Relaxed structures from a DFT study of one Mg atom on free-standing pristine monolayer 1H-NbS2

They can include metastable forms and reference structures, such as a clean host or a free molecule. Learned potentials proposed many of the starting structures, and made any amorphous part.

A slab (MgNb16S32), relaxed in rev-vdW-DF2:
49
Lattice="13.3287 0 0 -6.6643 11.543 0 0 0 17" pbc="T T F"
S 5.009 0.962 6.302
S 8.313 0.966 6.313
S 6.665 3.847 6.272
S -0.008 3.855 6.298
S 3.332 3.859 6.318
S 9.985 3.861 6.314
S -1.677 6.737 6.317
S 1.661 6.738 6.313
S 4.988 6.728 6.317
S 8.336 6.725 6.302
S -3.327 9.616 6.292
S -0.008 9.627 6.317
S 3.322 9.623 6.298
S 1.672 0.973 6.376
S 11.644 0.974 6.367
S 6.658 9.608 6.377
Nb 3.398 1.938 7.877
Nb -0.006 1.97 7.869
Nb 6.654 1.968 7.872
Nb 9.948 1.952 7.878
Nb -1.665 4.796 7.873
Nb 1.66 4.796 7.871
Nb 5.049 4.781 7.871
Nb 8.285 4.796 7.872
Nb 6.684 7.629 7.877
Nb -3.354 7.711 7.874
Nb 0 7.695 7.871
Nb 3.342 7.708 7.871
Nb -4.943 10.55 7.87
Nb -1.692 10.593 7.874
Nb 1.68 10.589 7.873
Nb 4.955 10.564 7.868
S 8.302 0.969 9.439
S 3.341 3.868 9.432
S 9.977 3.869 9.438
S -1.677 6.735 9.431
S 1.665 6.735 9.431
S 4.984 6.716 9.433
S -0.006 9.628 9.429
S 1.716 0.992 9.465
S 5.024 0.965 9.45
S 11.607 0.995 9.473
S 6.664 3.848 9.475
S -0.004 3.86 9.455
S 8.341 6.711 9.45
S -3.321 9.613 9.466
S 3.32 9.617 9.455
S 6.663 9.561 9.464
Mg -6.664 11.541 10.728

A slab (MgNb16S32), relaxed in rev-vdW-DF2:
49
Lattice="13.3287 0 0 -6.6643 11.543 0 0 0 17" pbc="T T F"
S 1.677 0.975 6.244
S 8.314 0.973 6.239
S -1.666 6.735 6.237
S 4.994 6.719 6.244
S 4.993 0.978 6.297
S 11.656 1.007 6.305
S 3.335 3.847 6.289
S 6.649 3.847 6.296
S -0.009 3.857 6.278
S 10.001 3.855 6.27
S 1.654 6.739 6.278
S 8.333 6.737 6.28
S -3.333 9.618 6.28
S -0.003 9.615 6.27
S 3.291 9.605 6.304
S 6.693 9.604 6.298
Nb 4.998 10.582 7.746
Nb 0.066 1.931 7.828
Nb 9.923 1.935 7.829
Nb -1.672 4.845 7.833
Nb 1.675 4.806 7.837
Nb 8.336 4.793 7.835
Nb 3.36 7.636 7.827
Nb 6.635 7.64 7.825
Nb -3.292 7.674 7.831
Nb -0.032 7.685 7.833
Nb -4.964 10.637 7.825
Nb -1.648 10.587 7.835
Nb 1.621 10.642 7.828
Nb 3.306 1.919 7.851
Nb 6.7 1.905 7.852
Nb 4.991 4.837 7.851
S 1.669 0.968 9.439
S 4.994 0.972 9.401
S 8.325 0.966 9.447
S 11.659 0.996 9.389
S 3.331 3.85 9.409
S 6.655 3.849 9.401
S 9.998 3.848 9.4
S -0.006 3.851 9.393
S -1.668 6.736 9.433
S 1.662 6.74 9.392
S 4.995 6.731 9.439
S 8.326 6.738 9.386
S -3.337 9.623 9.386
S 0.002 9.62 9.4
S 3.301 9.607 9.388
S 6.689 9.606 9.389
Mg 4.993 10.584 10.763

A slab (MgNb16S32), relaxed in rev-vdW-DF2:
49
Lattice="13.3287 0 0 -6.6643 11.543 0 0 0 17" pbc="T T F"
S 8.293 0.987 6.327
S 11.624 0.978 6.275
S -0.029 3.873 6.285
S 3.287 3.872 6.305
S 6.629 3.873 6.309
S 9.949 3.871 6.295
S 1.638 6.749 6.277
S 8.286 6.749 6.291
S -1.701 6.755 6.318
S 4.959 6.757 6.319
S -0.041 9.643 6.313
S 3.306 9.637 6.29
S 6.618 9.644 6.301
S 1.615 0.998 6.378
S 4.971 0.985 6.351
S -3.361 9.631 6.359
Nb -0.116 1.982 7.869
Nb 3.32 1.981 7.868
Nb 6.646 1.968 7.882
Nb 10.011 1.951 7.862
Nb -1.694 4.789 7.855
Nb 1.615 4.843 7.863
Nb 4.962 4.811 7.871
Nb 8.31 4.832 7.866
Nb -3.386 7.667 7.871
Nb 0.005 7.699 7.862
Nb 3.266 7.724 7.865
Nb 6.655 7.72 7.866
Nb -5.061 10.57 7.862
Nb -1.673 10.595 7.872
Nb 1.657 10.579 7.868
Nb 4.954 10.624 7.863
S 8.316 0.987 9.418
S -0.042 3.883 9.444
S 3.284 3.881 9.443
S 6.642 3.891 9.44
S 9.956 3.87 9.432
S -1.695 6.737 9.412
S 8.281 6.735 9.447
S 4.96 6.761 9.416
S -0.029 9.633 9.435
S 3.31 9.639 9.442
S 6.613 9.641 9.438
S 1.572 1.016 9.451
S 5.015 1.013 9.493
S 11.611 0.981 9.457
S 1.633 6.747 9.451
S -3.369 9.576 9.474
Mg 3.272 0.024 10.725

A slab (MgNb16S32), relaxed in rev-vdW-DF2:
49
Lattice="13.3287 0 0 -6.6643 11.543 0 0 0 17" pbc="T T F"
Mg -5.003 10.584 6.236
S 1.663 0.996 7.611
S 5.001 0.968 7.561
S 8.325 0.971 7.601
S 11.657 0.967 7.554
S 0.002 3.848 7.601
S 6.663 3.849 7.592
S 9.987 3.849 7.601
S 3.326 3.85 7.609
S -1.671 6.737 7.614
S 1.665 6.736 7.568
S 4.993 6.738 7.609
S 8.328 6.729 7.562
S -3.307 9.606 7.61
S -0.005 9.623 7.615
S 3.334 9.62 7.601
S 6.634 9.606 7.612
Nb 6.638 1.918 9.15
Nb 10.032 1.905 9.149
Nb 8.322 4.836 9.15
Nb -0.072 1.934 9.172
Nb 3.398 1.931 9.173
Nb -1.661 4.793 9.166
Nb 1.661 4.845 9.168
Nb 5.007 4.806 9.165
Nb -3.362 7.639 9.175
Nb 6.692 7.635 9.173
Nb 0.041 7.674 9.169
Nb 3.301 7.685 9.169
Nb -1.632 10.636 9.175
Nb 1.685 10.587 9.165
Nb 4.954 10.641 9.172
Nb -4.998 10.582 9.253
S 1.66 1.005 10.696
S 8.325 0.978 10.705
S 6.668 3.846 10.713
S 9.981 3.846 10.705
S 0.004 3.854 10.73
S 3.323 3.856 10.723
S -1.664 6.737 10.72
S 4.987 6.738 10.724
S -3.303 9.603 10.702
S -0.001 9.617 10.72
S 3.33 9.615 10.731
S 6.624 9.604 10.696
S 5.01 0.975 10.756
S 11.646 0.973 10.761
S 1.666 6.735 10.764
S 8.326 6.718 10.756

A slab (MgNb16S32), relaxed in rev-vdW-DF2:
49
Lattice="13.3287 0 0 -6.6643 11.543 0 0 0 17" pbc="T T F"
S 3.343 3.861 6.245
S 9.98 3.858 6.24
S -0.001 9.622 6.237
S 6.66 9.604 6.245
S 1.694 0.946 6.299
S 11.622 0.948 6.305
S 4.997 0.961 6.281
S 8.327 0.958 6.27
S -0.007 3.892 6.304
S 6.658 3.864 6.295
S -1.663 6.74 6.27
S 1.657 6.743 6.278
S 5.001 6.732 6.288
S 8.315 6.732 6.296
S -3.33 9.624 6.28
S 3.32 9.625 6.278
Nb 0 1.926 7.747
Nb 6.682 1.931 7.835
Nb 3.366 1.979 7.826
Nb 9.951 1.984 7.829
Nb -1.739 4.82 7.829
Nb 1.732 4.815 7.827
Nb -3.327 7.68 7.835
Nb -0.006 7.732 7.832
Nb 3.342 7.693 7.837
Nb -5.028 10.525 7.826
Nb 5.026 10.521 7.828
Nb -1.627 10.56 7.832
Nb 1.635 10.572 7.833
Nb 4.973 4.804 7.851
Nb 8.364 4.789 7.852
Nb 6.656 7.722 7.851
S 1.691 0.948 9.391
S 11.631 0.949 9.389
S 4.993 0.966 9.386
S 8.331 0.963 9.401
S -0.003 3.883 9.39
S 3.334 3.854 9.439
S 6.659 3.857 9.401
S 9.991 3.852 9.447
S -1.665 6.734 9.399
S 1.659 6.737 9.391
S 4.997 6.735 9.409
S 8.321 6.735 9.4
S -3.337 9.623 9.387
S -0.002 9.622 9.433
S 3.327 9.625 9.393
S 6.662 9.615 9.439
Mg -0.005 1.927 10.763
